Relaxed surfaces of Na2NiH4 (I4/mmm)

Miller indices refer to the conventional cell with roughly a = 5.0 Å, c = 6.5 Å. A slab's termination, or an adsorbate's site, needn't be the most stable one. Unless it was free, the lattice is the bulk crystal's, which may come from another functional.

A (101) slab (16 H, 8 Na and 4 Ni atoms), relaxed in r2SCAN:
28
Lattice="4.8126 0 0 2.0989 4.3308 0 0 0 28.7605" pbc="T T F"
Na 0.353 0.221 7.523
H 2.716 0.439 7.554
H 1.579 2.253 7.554
Ni 2.716 1.702 8.396
H 3.851 1.151 9.238
H 2.716 2.963 9.238
Na 5.125 3.211 9.406
Na 3.019 1.892 11.389
H 5.425 2.135 11.555
H 4.287 3.95 11.555
Ni 5.425 3.4 12.389
H 3.328 0.333 13.222
H 1.751 2.849 13.222
Na 0.921 0.577 13.384
Na 5.736 3.594 15.376
H 4.906 1.322 15.538
H 3.329 3.838 15.538
Ni 1.232 0.772 16.371
H 2.37 0.221 17.205
H 1.232 2.036 17.205
Na 3.638 2.28 17.372
Na 1.532 0.96 19.354
H 3.941 1.208 19.522
H 2.806 3.02 19.522
Ni 3.941 2.47 20.365
H 5.078 1.919 21.206
H 3.941 3.732 21.206
Na 6.304 3.95 21.237

A (213) slab (28 H, 14 Na and 7 Ni atoms), relaxed in r2SCAN:
49
Lattice="4.8126 0 0 -2.0989 11.1011 0 0 0 26.0965" pbc="T T F"
H 4.217 0.913 7.5
H 0.578 2.577 8.104
Na 3.036 2.789 8.086
Ni 0.585 1.093 8.429
H -1.513 10.696 8.71
Na 0.949 10.576 8.791
H 2.207 4.858 8.98
H 1.761 1.292 9.374
H 3.357 6.551 9.605
Na 0.979 6.684 9.66
Ni 3.336 5.076 9.966
H 3.308 3.603 10.314
Na 0.912 3.288 10.355
H 0.195 8.866 10.378
H -0.345 5.278 10.956
H 1.255 10.574 11.135
Na -1.169 10.898 11.071
Ni 1.261 9.093 11.436
H 1.259 7.619 11.793
Na -1.156 7.348 11.88
H 0.079 1.843 12.087
H 2.343 9.325 12.468
Na 3.625 3.819 12.676
H 1.203 3.539 12.761
Ni 1.23 2.052 13.048
H 1.256 0.565 13.335
Na 3.646 0.286 13.42
H 2.83 5.881 13.629
H 2.38 2.262 14.01
Na 1.516 7.858 14.216
H -0.899 7.586 14.304
Ni -0.901 6.113 14.66
Na 1.53 4.308 15.026
H 3.918 4.632 14.961
H 0.705 9.928 15.141
Na 1.548 0.817 15.741
H 0.166 6.34 15.719
H 3.964 0.501 15.782
Ni 1.837 10.13 16.13
Na -0.619 8.521 16.437
H 1.816 8.655 16.492
H 0.698 2.812 16.723
H -1.847 10.348 17.117
Na -0.588 4.63 17.305
H 1.874 4.51 17.387
Ni 1.874 3.012 17.668
Na 4.236 1.316 18.011
H 1.881 1.528 17.993
H 3.055 3.192 18.597

A (112) slab (20 H, 10 Na and 5 Ni atoms), relaxed in r2SCAN:
35
Lattice="4.8126 0 0 0 7.2277 0 0 0 26.3665" pbc="T T F"
H 4.245 0 7.509
H 0.599 1.521 8.442
H 0.599 5.707 8.442
Ni 0.603 0 8.467
Na 3.058 1.664 8.488
Na 3.058 5.564 8.488
H 1.768 0 9.444
H 2.283 3.614 9.682
Na 0.929 1.799 10.791
H 3.348 2.101 10.786
Ni 3.353 3.614 10.761
H 3.348 5.127 10.786
Na 0.929 5.429 10.791
H 4.438 3.614 11.815
H 0.082 0 12.196
Ni 1.23 0 13.183
H 1.23 1.515 13.183
Na 3.636 1.804 13.183
Na 3.636 5.424 13.183
H 1.23 5.712 13.183
H 2.377 0 14.171
H 2.834 3.614 14.552
Na 1.53 1.799 15.575
H 3.924 2.101 15.58
Ni 3.919 3.614 15.605
H 3.924 5.127 15.58
Na 1.53 5.429 15.575
H 0.176 3.614 16.684
H 0.691 0 16.923
Ni 1.856 0 17.9
H 1.86 1.521 17.925
Na 4.214 1.664 17.878
Na 4.214 5.564 17.878
H 1.86 5.707 17.925
H 3.027 0 18.858
